Relaxed structures: RhCo6Pt

Biaxial strain was applied to RhCo6Pt in the (100) plane. Positive strain is tensile. The atoms and the rest of the lattice relaxed, so that the only stress is the imposed one.

RhCo6Pt (P4/mmm), -1.5% biaxial strain in the (100) plane, spin-polarized, relaxed in PBEsol (GPAW):
{"group": "Pmmm", "cell": {"a": 3.547, "b": 3.666, "c": 7.076}, "sites": [["Co", "1a", 0, 0, 0], ["Co", "1c", 0, 0, 0.5], ["Co", "2r", 0, 0.5, 0.2469], ["Co", "2s", 0.5, 0, 0.2476], ["Pt", "1h", 0.5, 0.5, 0.5], ["Rh", "1f", 0.5, 0.5, 0]]}

RhCo6Pt (P4/mmm), -3% biaxial strain in the (100) plane, spin-polarized, relaxed in PBEsol (GPAW):
{"group": "Pmmm", "cell": {"a": 3.493, "b": 3.726, "c": 6.968}, "sites": [["Co", "1a", 0, 0, 0], ["Co", "1c", 0, 0, 0.5], ["Co", "2r", 0, 0.5, 0.2464], ["Co", "2s", 0.5, 0, 0.2478], ["Pt", "1h", 0.5, 0.5, 0.5], ["Rh", "1f", 0.5, 0.5, 0]]}

RhCo6Pt (P4/mmm), -4.5% biaxial strain in the (100) plane, spin-polarized, relaxed in PBEsol (GPAW):
{"group": "Pmmm", "cell": {"a": 3.439, "b": 3.785, "c": 6.86}, "sites": [["Co", "1a", 0, 0, 0], ["Co", "1c", 0, 0, 0.5], ["Co", "2r", 0, 0.5, 0.2459], ["Co", "2s", 0.5, 0, 0.248], ["Pt", "1h", 0.5, 0.5, 0.5], ["Rh", "1f", 0.5, 0.5, 0]]}

RhCo6Pt (P4/mmm), -4.5% biaxial strain in the (100) plane, other dimensions held, spin-polarized, relaxed in PBEsol (GPAW):
{"group": "Pmmm", "cell": {"a": 3.439, "b": 3.601, "c": 6.86}, "sites": [["Co", "1a", 0, 0, 0], ["Co", "1c", 0, 0, 0.5], ["Co", "2r", 0, 0.5, 0.2464], ["Co", "2s", 0.5, 0, 0.2475], ["Pt", "1h", 0.5, 0.5, 0.5], ["Rh", "1f", 0.5, 0.5, 0]]}
